Relaxed structures from a DFT study of B on Si's site at the extrinsic stacking fault on (111) in SiC (F-43m)

They can include metastable forms and reference structures, such as a clean host or a free molecule. Learned potentials proposed many of the starting structures, and made any amorphous part.

A guest at one site (BC120Si119, charge -1), relaxed in r2SCAN:
240
Lattice="9.2414 -5.3355 0 0 10.671 0 0 0 25.1666" pbc="T T T"
C 4.621 -2.668 1.88
C 7.702 -2.668 1.88
C 0.001 0 1.88
C 3.081 0 1.88
C 6.161 0 1.881
C 1.541 2.668 1.88
C 4.621 2.668 1.88
C 7.702 2.668 1.88
C 0.001 5.335 1.88
C 3.081 5.336 1.881
C 6.161 5.336 1.88
C 1.541 8.003 1.88
Si 6.161 -3.557 2.512
Si 1.541 -0.889 2.512
Si 4.621 -0.889 2.512
Si 7.702 -0.889 2.512
Si 0.001 1.779 2.512
Si 3.081 1.779 2.512
Si 6.161 1.778 2.512
Si 1.541 4.446 2.512
Si 4.621 4.446 2.512
Si 7.702 4.446 2.512
Si 0.001 7.114 2.512
Si 3.081 7.114 2.512
C 6.161 -3.557 4.397
C 1.541 -0.889 4.397
C 4.621 -0.889 4.398
C 7.702 -0.889 4.398
C 0 1.779 4.397
C 3.081 1.779 4.397
C 6.161 1.779 4.398
C 1.541 4.447 4.398
C 4.621 4.446 4.398
C 7.702 4.446 4.397
C 0 7.114 4.397
C 3.081 7.114 4.398
Si 7.701 -4.446 5.031
Si 3.081 -1.778 5.032
Si 6.162 -1.779 5.032
Si 1.541 0.889 5.031
Si 4.621 0.889 5.032
Si 7.702 0.89 5.032
Si 0 3.557 5.032
Si 3.08 3.557 5.032
Si 6.162 3.557 5.032
Si 1.541 6.226 5.032
Si 4.622 6.224 5.032
Si 0 8.892 5.031
C 7.702 -4.446 6.912
C 3.081 -1.778 6.915
C 6.163 -1.779 6.916
C 1.54 0.889 6.912
C 4.619 0.888 6.916
C 7.701 0.891 6.916
C 0 3.557 6.915
C 3.079 3.556 6.917
C 6.162 3.557 6.915
C 1.541 6.227 6.916
C 4.623 6.224 6.916
C 0 8.893 6.912
Si 4.621 -2.668 7.549
Si 0 0 7.548
Si 6.161 0 7.55
Si 4.621 2.668 7.549
Si 0 5.336 7.549
Si 3.081 5.336 7.55
Si 7.705 -2.671 7.554
Si 3.076 -0.001 7.554
Si 1.538 2.665 7.554
Si 7.703 2.672 7.554
Si 6.166 5.335 7.554
Si 1.539 8.008 7.554
C 4.62 -2.667 9.429
C 7.707 -2.674 9.435
C 0 0 9.415
C 3.073 -0.001 9.435
C 6.161 0 9.431
C 1.535 2.662 9.435
C 4.622 2.668 9.429
C 7.704 2.676 9.435
C 0 5.335 9.429
C 3.081 5.336 9.431
C 6.169 5.334 9.435
C 1.538 8.011 9.435
Si 6.163 -3.558 10.068
Si 1.516 -0.875 10.104
Si 4.614 -0.887 10.066
Si 7.703 -0.896 10.066
Si 0 1.75 10.104
Si 3.08 1.778 10.068
Si 6.166 1.783 10.066
Si 1.539 4.44 10.066
Si 4.628 4.448 10.066
Si 7.726 4.461 10.104
Si 0 7.116 10.068
Si 3.076 7.119 10.066
C 6.159 -3.556 11.954
C 4.605 -0.884 11.953
C 7.705 -0.905 11.953
C 1.442 -0.832 11.992
C 0 1.664 11.991
C 3.083 1.78 11.954
C 6.173 1.79 11.953
C 1.537 4.43 11.953
C 4.637 4.451 11.953
C 7.801 4.504 11.991
C 0 7.112 11.954
C 3.069 7.126 11.953
Si 4.62 -2.667 12.572
Si 7.728 -2.708 12.57
B 0 0 12.585
Si 3.033 -0.003 12.571
Si 6.161 0 12.571
Si 1.514 2.628 12.571
Si 4.623 2.669 12.572
Si 7.723 2.711 12.571
Si 0 5.334 12.572
Si 3.081 5.336 12.571
Si 6.21 5.333 12.57
Si 1.519 8.047 12.571
C 0.001 0 14.348
C 4.621 -2.667 14.46
C 7.702 -2.669 14.46
C 3.079 0.001 14.46
C 6.161 0 14.46
C 1.54 2.666 14.46
C 4.622 2.668 14.46
C 7.703 2.669 14.46
C 0 5.335 14.46
C 3.081 5.336 14.46
C 6.163 5.336 14.46
C 1.54 8.004 14.46
Si 7.73 -4.462 15.051
Si 3.078 -1.776 15.083
Si 6.165 -1.782 15.083
Si 1.513 0.873 15.051
Si 4.616 0.888 15.083
Si 7.703 0.894 15.083
Si 0.001 3.553 15.082
Si 3.077 3.554 15.083
Si 6.165 3.559 15.082
Si 1.539 6.23 15.083
Si 4.626 6.224 15.083
Si 0.001 8.925 15.051
C 7.708 -4.45 16.968
C 3.082 -1.779 16.982
C 6.162 -1.779 16.982
C 1.535 0.886 16.968
C 4.621 0.889 16.982
C 7.702 0.89 16.982
C 0.001 3.558 16.982
C 3.081 3.556 16.982
C 6.161 3.557 16.982
C 1.541 6.225 16.982
C 4.622 6.225 16.982
C 0.001 8.899 16.968
Si 4.621 -2.668 17.601
Si 7.703 -2.673 17.595
Si 0.001 0 17.597
Si 3.076 0.001 17.595
Si 6.162 0 17.601
Si 1.539 2.662 17.595
Si 4.621 2.668 17.601
Si 7.706 2.672 17.595
Si 0.001 5.335 17.601
Si 3.081 5.335 17.601
Si 6.167 5.337 17.595
Si 1.537 8.007 17.595
C 4.621 -2.668 19.495
C 7.702 -2.669 19.492
C 0.001 0 19.494
C 3.08 0.001 19.492
C 6.162 0 19.495
C 1.541 2.666 19.492
C 4.622 2.668 19.495
C 7.703 2.669 19.492
C 0.001 5.335 19.495
C 3.081 5.335 19.495
C 6.163 5.336 19.492
C 1.54 8.004 19.492
Si 6.162 -3.557 20.118
Si 1.54 -0.889 20.118
Si 4.62 -0.889 20.118
Si 7.702 -0.891 20.118
Si 0.001 1.777 20.118
Si 3.081 1.778 20.118
Si 6.163 1.779 20.118
Si 1.541 4.445 20.118
Si 4.622 4.447 20.118
Si 7.703 4.447 20.118
Si 0.001 7.114 20.118
Si 3.08 7.115 20.118
C 6.162 -3.557 22.012
C 1.541 -0.889 22.012
C 4.621 -0.889 22.012
C 7.702 -0.89 22.012
C 0.001 1.778 22.012
C 3.081 1.778 22.012
C 6.162 1.779 22.012
C 1.541 4.446 22.012
C 4.622 4.447 22.012
C 7.702 4.446 22.012
C 0.001 7.114 22.012
C 3.081 7.114 22.012
Si 7.702 -4.446 22.639
Si 3.081 -1.778 22.639
Si 6.161 -1.779 22.638
Si 1.541 0.889 22.639
Si 4.621 0.889 22.638
Si 7.702 0.889 22.638
Si 0.001 3.557 22.639
Si 3.081 3.557 22.638
Si 6.162 3.557 22.639
Si 1.541 6.225 22.638
Si 4.621 6.225 22.638
Si 0.001 8.893 22.639
C 7.702 -4.446 24.53
C 3.081 -1.779 24.53
C 6.161 -1.778 24.53
C 1.541 0.889 24.53
C 4.621 0.889 24.53
C 7.702 0.889 24.53
C 0.001 3.557 24.53
C 3.081 3.557 24.53
C 6.162 3.557 24.53
C 1.541 6.225 24.53
C 4.621 6.225 24.53
C 0.001 8.892 24.53
Si 4.621 -2.668 25.159
Si 7.702 -2.668 25.159
Si 0.001 0 25.159
Si 3.081 0 25.159
Si 6.161 0 25.159
Si 1.541 2.668 25.159
Si 4.621 2.668 25.159
Si 7.702 2.668 25.159
Si 0.001 5.335 25.159
Si 3.081 5.335 25.159
Si 6.161 5.336 25.159
Si 1.541 8.003 25.159

A guest at one site (BC120Si119, charge -1), relaxed in r2SCAN:
240
Lattice="9.2414 -5.3355 0 0 10.671 0 0 0 25.1666" pbc="T T T"
C 4.621 -2.668 1.879
C 7.701 -2.668 1.878
C 0.001 0 1.878
C 3.081 0 1.878
C 6.161 0 1.879
C 1.541 2.668 1.878
C 4.622 2.668 1.878
C 7.702 2.668 1.879
C 0.001 5.335 1.879
C 3.081 5.335 1.879
C 6.162 5.336 1.879
C 1.541 8.003 1.878
Si 6.161 -3.557 2.508
Si 1.541 -0.889 2.507
Si 4.621 -0.889 2.507
Si 7.702 -0.889 2.508
Si 0 1.778 2.507
Si 3.081 1.778 2.507
Si 6.162 1.779 2.508
Si 1.541 4.446 2.507
Si 4.621 4.446 2.508
Si 7.702 4.446 2.507
Si 0.001 7.114 2.508
Si 3.081 7.114 2.508
C 6.161 -3.557 4.396
C 1.541 -0.889 4.395
C 4.621 -0.889 4.396
C 7.702 -0.889 4.396
C 0 1.778 4.395
C 3.081 1.778 4.395
C 6.162 1.779 4.396
C 1.541 4.446 4.396
C 4.621 4.446 4.396
C 7.702 4.446 4.396
C 0 7.114 4.396
C 3.081 7.114 4.396
Si 7.702 -4.446 5.027
Si 3.081 -1.779 5.027
Si 6.161 -1.778 5.027
Si 1.541 0.889 5.026
Si 4.621 0.889 5.027
Si 7.702 0.889 5.028
Si 0 3.557 5.027
Si 3.081 3.557 5.027
Si 6.162 3.557 5.027
Si 1.541 6.224 5.027
Si 4.621 6.225 5.028
Si 0.001 8.892 5.027
C 7.702 -4.446 6.912
C 3.081 -1.778 6.912
C 6.161 -1.778 6.913
C 1.541 0.889 6.912
C 4.621 0.889 6.912
C 7.702 0.889 6.915
C 0 3.557 6.912
C 3.081 3.557 6.912
C 6.162 3.557 6.913
C 1.541 6.225 6.913
C 4.621 6.225 6.915
C 0.001 8.893 6.912
Si 4.621 -2.667 7.547
Si 7.702 -2.668 7.546
Si 0.001 0 7.546
Si 3.08 0 7.546
Si 6.16 0 7.547
Si 1.541 2.667 7.546
Si 4.621 2.668 7.546
Si 7.702 2.669 7.547
Si 0.001 5.335 7.547
Si 3.08 5.335 7.547
Si 6.163 5.335 7.547
Si 1.541 8.004 7.546
C 4.62 -2.666 9.43
C 7.702 -2.668 9.428
C 0.002 0.001 9.427
C 3.079 0.001 9.427
C 6.159 0 9.43
C 1.541 2.666 9.427
C 4.621 2.668 9.428
C 7.703 2.67 9.43
C 0.001 5.334 9.43
C 3.08 5.333 9.43
C 6.164 5.336 9.43
C 1.541 8.004 9.428
Si 6.161 -3.556 10.068
Si 1.541 -0.887 10.072
Si 4.615 -0.885 10.075
Si 7.7 -0.889 10.068
Si 0.002 1.778 10.072
Si 3.079 1.778 10.072
Si 6.162 1.78 10.068
Si 1.541 4.439 10.075
Si 4.622 4.446 10.068
Si 7.708 4.45 10.075
Si 0.001 7.113 10.068
Si 3.08 7.113 10.067
C 6.159 -3.554 11.954
C 1.54 -0.888 11.954
C 4.609 -0.882 11.966
C 7.698 -0.888 11.954
C 0.001 1.778 11.954
C 3.08 1.778 11.954
C 6.163 1.781 11.954
C 1.54 4.433 11.965
C 4.624 4.447 11.954
C 7.713 4.453 11.966
C 0.001 7.111 11.954
C 3.08 7.111 11.954
Si 4.617 -2.663 12.586
Si 7.704 -2.669 12.584
Si 0.021 0.012 12.626
Si 3.06 0.012 12.626
Si 6.155 0.001 12.586
Si 1.54 2.644 12.625
Si 4.618 2.667 12.584
Si 7.706 2.673 12.586
Si 0.002 5.33 12.586
Si 3.079 5.33 12.586
Si 6.167 5.337 12.586
Si 1.54 8.006 12.584
C 4.609 -2.657 14.466
C 7.699 -2.666 14.463
C 6.146 0.006 14.466
C 0.096 0.055 14.504
C 2.985 0.055 14.504
C 1.541 2.558 14.504
C 4.624 2.669 14.463
C 7.714 2.678 14.466
C 0.003 5.32 14.466
C 3.078 5.32 14.466
C 6.177 5.341 14.466
C 1.541 8 14.463
Si 7.749 -4.447 15.09
Si 6.159 -1.777 15.091
Si 3.057 -1.737 15.09
B 1.54 0.89 15.091
Si 4.574 0.889 15.09
Si 7.701 0.889 15.092
Si 0.024 3.517 15.09
Si 3.057 3.516 15.09
Si 6.164 3.558 15.091
Si 1.541 6.222 15.091
Si 4.621 6.225 15.092
Si 0.024 8.934 15.09
C 1.541 0.889 16.871
C 7.703 -4.444 16.985
C 6.16 -1.778 16.986
C 9.24 -1.781 16.985
C 4.62 0.892 16.985
C 7.702 0.889 16.986
C 3.082 3.555 16.985
C 6.163 3.558 16.986
C 1.541 6.223 16.986
C 4.621 6.225 16.986
C 0.003 8.892 16.985
C 3.078 8.892 16.985
Si 4.616 -2.665 17.601
Si 7.703 -2.669 17.602
Si 0.029 0.016 17.566
Si 3.053 0.016 17.566
Si 6.156 0.003 17.601
Si 1.541 2.635 17.566
Si 4.62 2.667 17.602
Si 7.707 2.671 17.601
Si 0.001 5.329 17.601
Si 3.081 5.329 17.601
Si 6.167 5.338 17.601
Si 1.541 8.005 17.602
C 4.62 -2.668 19.495
C 7.701 -2.667 19.497
C 0.007 0.003 19.479
C 3.075 0.003 19.479
C 6.16 0.001 19.495
C 1.541 2.661 19.479
C 4.622 2.668 19.497
C 7.703 2.668 19.495
C 0 5.334 19.495
C 3.081 5.334 19.495
C 6.162 5.336 19.495
C 1.541 8.002 19.497
Si 6.161 -3.556 20.117
Si 1.541 -0.885 20.11
Si 4.614 -0.885 20.109
Si 7.7 -0.89 20.117
Si 0.004 1.776 20.11
Si 3.078 1.776 20.11
Si 6.162 1.78 20.117
Si 1.541 4.438 20.109
Si 4.622 4.446 20.117
Si 7.709 4.45 20.109
Si 0.001 7.113 20.117
Si 3.08 7.113 20.117
C 6.161 -3.557 22.012
C 1.541 -0.889 22.008
C 4.619 -0.888 22.007
C 7.701 -0.889 22.012
C 0.001 1.778 22.008
C 3.081 1.778 22.008
C 6.162 1.779 22.012
C 1.541 4.443 22.007
C 4.622 4.446 22.012
C 7.704 4.447 22.007
C 0.001 7.113 22.012
C 3.081 7.113 22.012
Si 7.703 -4.446 22.633
Si 3.08 -1.778 22.633
Si 6.16 -1.778 22.634
Si 1.541 0.889 22.633
Si 4.62 0.89 22.633
Si 7.702 0.889 22.636
Si 0.001 3.556 22.633
Si 3.081 3.556 22.633
Si 6.163 3.558 22.634
Si 1.541 6.222 22.634
Si 4.621 6.225 22.636
Si 0.002 8.893 22.633
C 7.702 -4.446 24.527
C 3.081 -1.779 24.527
C 6.161 -1.778 24.527
C 1.541 0.889 24.527
C 4.621 0.889 24.527
C 7.702 0.889 24.529
C 0.001 3.557 24.527
C 3.081 3.557 24.527
C 6.162 3.557 24.527
C 1.541 6.224 24.527
C 4.621 6.225 24.529
C 0.001 8.892 24.527
Si 4.621 -2.668 25.154
Si 7.701 -2.668 25.154
Si 0.001 0 25.154
Si 3.081 0 25.154
Si 6.161 0 25.154
Si 1.541 2.667 25.154
Si 4.622 2.668 25.154
Si 7.702 2.668 25.154
Si 0.001 5.335 25.154
Si 3.081 5.335 25.154
Si 6.162 5.336 25.154
Si 1.541 8.003 25.154

A guest at one site (BC120Si119, charge -1), relaxed in r2SCAN:
240
Lattice="9.2414 -5.3355 0 0 10.671 0 0 0 25.1666" pbc="T T T"
Si 0 -0.001 -0.002
Si 6.161 -0.001 -0.002
Si 3.08 5.335 -0.002
C 4.621 -2.668 1.883
C 7.702 -2.669 1.883
C 3.08 -0.001 1.883
C 6.162 -0.001 1.884
C 1.54 2.667 1.883
C 4.621 2.667 1.883
C 7.701 2.667 1.883
C 0 5.335 1.883
C 3.08 5.336 1.884
C 6.16 5.335 1.883
C 1.54 8.003 1.883
C -0.001 10.67 1.884
Si 6.161 -3.558 2.515
Si 1.54 -0.89 2.518
Si 4.621 -0.89 2.518
Si 7.703 -0.891 2.518
Si 0 1.778 2.518
Si 3.08 1.778 2.518
Si 6.161 1.778 2.518
Si 1.54 4.445 2.517
Si 4.62 4.445 2.518
Si 7.7 4.445 2.518
Si 0 7.113 2.515
Si 3.08 7.115 2.518
C 6.161 -3.558 4.398
C 1.539 -0.889 4.401
C 4.621 -0.889 4.401
C 7.705 -0.892 4.402
C 0 1.777 4.401
C 3.08 1.778 4.4
C 6.16 1.777 4.401
C 1.541 4.446 4.401
C 4.62 4.446 4.401
C 7.697 4.444 4.402
C 0 7.113 4.398
C 3.08 7.118 4.402
Si 3.08 -1.773 5.042
Si 6.162 -1.779 5.034
Si 1.542 0.889 5.039
Si 4.619 0.889 5.039
Si 7.702 0.888 5.034
Si 0.006 3.553 5.042
Si 3.08 3.555 5.039
Si 6.155 3.553 5.042
Si 9.24 3.556 5.034
Si 1.541 6.225 5.034
Si 4.62 6.225 5.034
Si 7.7 6.223 5.034
C 3.08 -1.766 6.927
C 6.164 -1.78 6.915
C 1.541 0.889 6.916
C 4.62 0.889 6.916
C 7.703 0.887 6.915
C 0.011 3.55 6.927
C 6.149 3.55 6.927
C 3.08 3.556 6.916
C 9.238 3.556 6.915
C 1.541 6.227 6.915
C 4.62 6.227 6.915
C 7.699 6.222 6.915
Si 4.619 -2.663 7.548
Si 7.707 -2.67 7.548
Si 0.002 0.001 7.546
Si 6.158 0.001 7.546
Si 7.695 2.666 7.548
Si 0.004 5.33 7.548
Si 3.08 5.332 7.546
Si 6.157 5.33 7.548
Si 1.542 8.008 7.548
Si 3.08 0.023 7.587
Si 1.561 2.655 7.587
Si 4.6 2.655 7.587
C 4.618 -2.653 9.429
C 7.716 -2.674 9.429
C 6.164 -0.002 9.426
C 7.686 2.662 9.429
C 0.012 5.324 9.429
C 3.08 5.338 9.426
C 6.149 5.324 9.429
C 9.239 5.333 9.426
C 1.543 8.018 9.429
C 3.08 0.109 9.466
C 1.636 2.612 9.466
C 4.525 2.612 9.466
Si 6.161 -3.558 10.055
Si 7.704 -0.891 10.054
Si 1.564 -0.85 10.053
Si 4.597 -0.849 10.053
Si 0.047 1.778 10.053
B 3.081 1.778 10.052
Si 6.114 1.778 10.053
Si 1.564 4.404 10.053
Si 4.598 4.404 10.053
Si 7.699 4.444 10.054
Si 0 7.113 10.055
Si 3.081 7.116 10.054
C 3.081 1.778 11.834
C 6.161 -3.558 11.949
C 1.539 -0.888 11.948
C 4.623 -0.888 11.948
C 7.703 -0.891 11.949
C 0.001 1.775 11.948
C 6.16 1.775 11.948
C 1.543 4.446 11.948
C 4.618 4.446 11.948
C 7.7 4.445 11.949
C 0 7.113 11.949
C 3.081 7.115 11.949
Si 3.081 0.032 12.529
Si 1.569 2.651 12.529
Si 4.593 2.651 12.529
Si 4.621 -2.662 12.564
Si 7.707 -2.672 12.564
Si 0.002 0 12.565
Si 6.16 0 12.565
Si 7.696 2.664 12.564
Si 0.005 5.332 12.564
Si 3.081 5.333 12.565
Si 6.156 5.332 12.564
Si 1.54 8.009 12.564
C 3.081 0.006 14.442
C 1.547 2.664 14.441
C 4.615 2.664 14.442
C 4.621 -2.667 14.457
C 7.702 -2.669 14.457
C 6.162 -0.001 14.458
C 7.7 2.666 14.457
C 0.002 5.334 14.457
C 3.081 5.336 14.458
C 6.16 5.335 14.457
C 1.54 8.004 14.457
C -0.001 10.67 14.459
Si 3.081 -1.771 15.076
Si 6.162 -1.779 15.084
Si 1.544 0.891 15.077
Si 4.617 0.891 15.077
Si 7.701 0.887 15.084
Si 0.007 3.552 15.076
Si 3.081 3.552 15.077
Si 6.154 3.552 15.076
Si 9.24 3.557 15.084
Si 1.541 6.225 15.084
Si 4.62 6.225 15.084
Si 7.701 6.223 15.084
C 3.081 -1.777 16.979
C 6.162 -1.779 16.983
C 1.541 0.889 16.98
C 4.62 0.889 16.98
C 7.702 0.888 16.983
C 0.002 3.555 16.979
C 3.081 3.556 16.98
C 6.159 3.555 16.979
C 1.541 6.225 16.983
C 4.621 6.225 16.983
C 7.701 6.224 16.983
C -0.001 8.892 16.983
Si 4.62 -2.667 17.604
Si 7.702 -2.668 17.604
Si 0.001 0 17.604
Si 3.08 0.001 17.603
Si 6.16 0 17.604
Si 1.541 2.667 17.603
Si 4.62 2.667 17.603
Si 7.7 2.667 17.604
Si 0.001 5.334 17.604
Si 3.081 5.334 17.604
Si 6.16 5.334 17.604
Si 1.541 8.004 17.604
C 4.62 -2.668 19.497
C 7.702 -2.668 19.497
C 0 0 19.497
C 3.081 0 19.497
C 6.161 0 19.497
C 1.54 2.667 19.497
C 4.621 2.667 19.497
C 7.701 2.667 19.497
C 0 5.334 19.497
C 3.081 5.335 19.497
C 6.161 5.334 19.497
C 1.541 8.003 19.497
Si 6.161 -3.558 20.123
Si 1.541 -0.89 20.124
Si 4.621 -0.89 20.124
Si 7.701 -0.89 20.124
Si 0 1.778 20.124
Si 3.081 1.778 20.124
Si 6.161 1.778 20.124
Si 1.54 4.445 20.124
Si 4.621 4.445 20.124
Si 7.701 4.446 20.124
Si 0 7.113 20.123
Si 3.081 7.113 20.124
C 6.161 -3.558 22.014
C 1.54 -0.89 22.015
C 4.621 -0.89 22.015
C 7.701 -0.89 22.015
C 0 1.778 22.015
C 3.08 1.778 22.015
C 6.161 1.778 22.015
C 1.54 4.446 22.015
C 4.621 4.446 22.015
C 7.701 4.446 22.015
C 0 7.113 22.014
C 3.08 7.113 22.015
Si 7.701 -4.447 22.644
Si 3.081 -1.779 22.644
Si 6.161 -1.779 22.644
Si 1.54 0.889 22.644
Si 4.621 0.889 22.644
Si 7.701 0.889 22.644
Si 0 3.556 22.644
Si 3.081 3.556 22.644
Si 6.161 3.556 22.644
Si 1.54 6.224 22.644
Si 4.621 6.224 22.644
Si 0 8.892 22.644
C 7.701 -4.447 24.532
C 3.08 -1.779 24.532
C 6.161 -1.779 24.532
C 1.54 0.889 24.533
C 4.621 0.889 24.533
C 7.701 0.889 24.532
C 0 3.556 24.532
C 3.08 3.557 24.533
C 6.161 3.556 24.532
C 1.54 6.224 24.532
C 4.621 6.224 24.532
C 0 8.892 24.532
Si 4.621 -2.668 25.164
Si 7.701 -2.668 25.164
Si 3.08 -0.001 25.164
Si 1.54 2.667 25.164
Si 4.621 2.667 25.164
Si 7.701 2.667 25.164
Si 0 5.335 25.164
Si 6.161 5.335 25.164
Si 1.54 8.003 25.164

A guest at one site (BC120Si119, charge -1), relaxed in r2SCAN:
240
Lattice="9.2414 -5.3355 0 0 10.671 0 0 0 25.1666" pbc="T T T"
C 4.62 -2.668 1.876
C 7.701 -2.668 1.876
C 0 0 1.876
C 3.08 0 1.876
C 6.161 0 1.877
C 1.54 2.667 1.876
C 4.622 2.668 1.876
C 7.701 2.668 1.876
C 0 5.334 1.876
C 3.08 5.335 1.877
C 6.161 5.335 1.876
C 1.54 8.003 1.876
Si 6.161 -3.557 2.502
Si 1.54 -0.889 2.503
Si 4.62 -0.889 2.503
Si 7.701 -0.89 2.503
Si 0 1.778 2.503
Si 3.081 1.778 2.502
Si 6.161 1.778 2.503
Si 1.54 4.446 2.503
Si 4.621 4.446 2.503
Si 7.701 4.446 2.503
Si 0 7.113 2.502
Si 3.08 7.114 2.503
C 6.161 -3.557 4.393
C 1.54 -0.889 4.393
C 4.62 -0.889 4.394
C 7.701 -0.89 4.394
C 0 1.778 4.393
C 3.081 1.778 4.393
C 6.161 1.778 4.394
C 1.54 4.446 4.394
C 4.621 4.446 4.394
C 7.701 4.446 4.393
C 0 7.113 4.393
C 3.08 7.114 4.394
Si 7.701 -4.446 5.022
Si 3.08 -1.779 5.023
Si 6.161 -1.779 5.023
Si 1.54 0.889 5.022
Si 4.621 0.889 5.023
Si 7.701 0.889 5.023
Si 0 3.557 5.023
Si 3.081 3.557 5.023
Si 6.161 3.557 5.023
Si 1.54 6.224 5.023
Si 4.62 6.225 5.023
Si 0 8.892 5.022
C 7.701 -4.446 6.91
C 3.08 -1.779 6.911
C 6.16 -1.778 6.911
C 1.54 0.889 6.91
C 4.621 0.889 6.911
C 7.701 0.889 6.911
C 0 3.557 6.911
C 3.081 3.557 6.911
C 6.161 3.557 6.911
C 1.54 6.224 6.911
C 4.62 6.225 6.911
C 0 8.892 6.91
Si 4.62 -2.668 7.542
Si 7.701 -2.668 7.541
Si 0 0 7.541
Si 3.08 0 7.541
Si 6.161 0 7.542
Si 1.54 2.668 7.541
Si 4.621 2.668 7.542
Si 7.701 2.668 7.542
Si 0 5.335 7.542
Si 3.08 5.335 7.542
Si 6.161 5.336 7.541
Si 1.54 8.003 7.541
C 4.62 -2.667 9.428
C 7.701 -2.668 9.426
C 0 0 9.425
C 3.08 0 9.426
C 6.161 0 9.428
C 1.54 2.668 9.426
C 4.621 2.668 9.428
C 7.701 2.668 9.426
C 0 5.335 9.428
C 3.08 5.336 9.428
C 6.161 5.336 9.426
C 1.54 8.003 9.426
Si 6.161 -3.557 10.065
Si 1.54 -0.889 10.064
Si 4.62 -0.888 10.066
Si 7.701 -0.89 10.066
Si 0 1.779 10.064
Si 3.08 1.778 10.065
Si 6.162 1.779 10.066
Si 1.54 4.445 10.066
Si 4.621 4.447 10.066
Si 7.701 4.446 10.064
Si 0 7.114 10.066
Si 3.079 7.114 10.066
C 6.161 -3.557 11.954
C 1.539 -0.889 11.951
C 4.618 -0.888 11.956
C 7.7 -0.891 11.956
C -0.001 1.778 11.951
C 3.08 1.779 11.954
C 6.163 1.78 11.956
C 1.54 4.444 11.955
C 4.622 4.448 11.955
C 7.701 4.447 11.951
C -0.001 7.114 11.954
C 3.078 7.115 11.955
Si 4.62 -2.667 12.586
Si 7.702 -2.672 12.592
Si -0.001 0 12.586
Si 3.075 0.001 12.592
Si 6.16 0 12.587
Si 1.538 2.663 12.592
Si 4.621 2.668 12.586
Si 7.704 2.671 12.592
Si -0.001 5.335 12.586
Si 3.08 5.336 12.587
Si 6.165 5.337 12.592
Si 1.537 8.007 12.592
C 4.621 -2.668 14.466
C 7.704 -2.675 14.472
C 0 0 14.453
C 3.072 0.001 14.473
C 6.161 0 14.468
C 1.537 2.66 14.472
C 4.619 2.667 14.466
C 7.706 2.674 14.473
C 0 5.337 14.466
C 3.08 5.335 14.468
C 6.169 5.337 14.472
C 1.535 8.01 14.473
Si 7.725 -4.46 15.141
Si 3.079 -1.778 15.105
Si 6.166 -1.783 15.103
Si 1.515 0.875 15.142
Si 4.614 0.887 15.104
Si 7.702 0.896 15.104
Si 0 3.556 15.105
Si 3.075 3.552 15.104
Si 6.162 3.558 15.105
Si 1.538 6.231 15.104
Si 4.627 6.223 15.103
Si 0 8.921 15.142
C 7.8 -4.503 17.029
C 3.083 -1.78 16.991
C 6.172 -1.79 16.99
C 1.441 0.832 17.029
C 4.605 0.885 16.991
C 7.705 0.905 16.991
C 3.068 3.546 16.99
C 0 3.56 16.991
C 6.158 3.555 16.991
C 1.536 6.24 16.991
C 4.636 6.22 16.99
C 0 9.006 17.029
Si 4.622 -2.669 17.61
Si 7.722 -2.711 17.608
B 0 0 17.624
Si 3.032 0.003 17.609
Si 6.161 0 17.609
Si 1.519 2.624 17.609
Si 4.619 2.667 17.61
Si 7.728 2.707 17.609
Si 0 5.337 17.61
Si 3.08 5.335 17.609
Si 6.209 5.338 17.608
Si 1.513 8.043 17.609
C 0 -0.001 19.385
C 4.621 -2.668 19.499
C 7.702 -2.669 19.498
C 3.079 -0.001 19.498
C 6.161 0 19.498
C 1.539 2.666 19.498
C 4.62 2.667 19.499
C 7.702 2.669 19.498
C 0 5.336 19.499
C 3.08 5.335 19.498
C 6.163 5.335 19.498
C 1.539 8.004 19.498
Si 6.164 -3.559 20.117
Si 1.512 -0.874 20.085
Si 4.616 -0.888 20.116
Si 7.702 -0.895 20.116
Si 0 1.746 20.084
Si 3.077 1.776 20.117
Si 6.165 1.781 20.116
Si 1.539 4.441 20.116
Si 4.625 4.448 20.116
Si 7.729 4.462 20.085
Si 0 7.118 20.117
Si 3.076 7.117 20.116
C 6.161 -3.557 22.012
C 1.534 -0.886 21.997
C 4.62 -0.889 22.011
C 7.701 -0.891 22.011
C 0 1.771 21.997
C 3.081 1.778 22.012
C 6.162 1.778 22.011
C 1.541 4.445 22.011
C 4.621 4.447 22.011
C 7.708 4.45 21.997
C 0 7.113 22.012
C 3.079 7.114 22.011
Si 7.705 -4.449 22.627
Si 3.074 -1.775 22.625
Si 6.16 -1.779 22.633
Si 1.537 0.887 22.627
Si 4.621 0.89 22.633
Si 7.702 0.888 22.633
Si 0 3.549 22.625
Si 3.081 3.556 22.633
Si 6.168 3.56 22.625
Si 1.54 6.224 22.633
Si 4.621 6.225 22.633
Si 0 8.896 22.627
C 7.702 -4.447 24.524
C 3.078 -1.778 24.523
C 6.161 -1.779 24.527
C 1.54 0.889 24.524
C 4.621 0.889 24.527
C 7.701 0.888 24.527
C 0 3.554 24.523
C 3.081 3.557 24.527
C 6.163 3.558 24.523
C 1.54 6.224 24.527
C 4.62 6.225 24.527
C 0 8.893 24.524
Si 4.619 -2.667 25.149
Si 7.701 -2.669 25.149
Si 0 0 25.149
Si 3.08 0 25.149
Si 1.54 2.666 25.149
Si 4.622 2.668 25.149
Si 7.702 2.668 25.149
Si 0 5.333 25.149
Si 6.162 5.336 25.149
Si 1.539 8.004 25.149
Si 6.161 0 25.151
Si 3.081 5.335 25.151
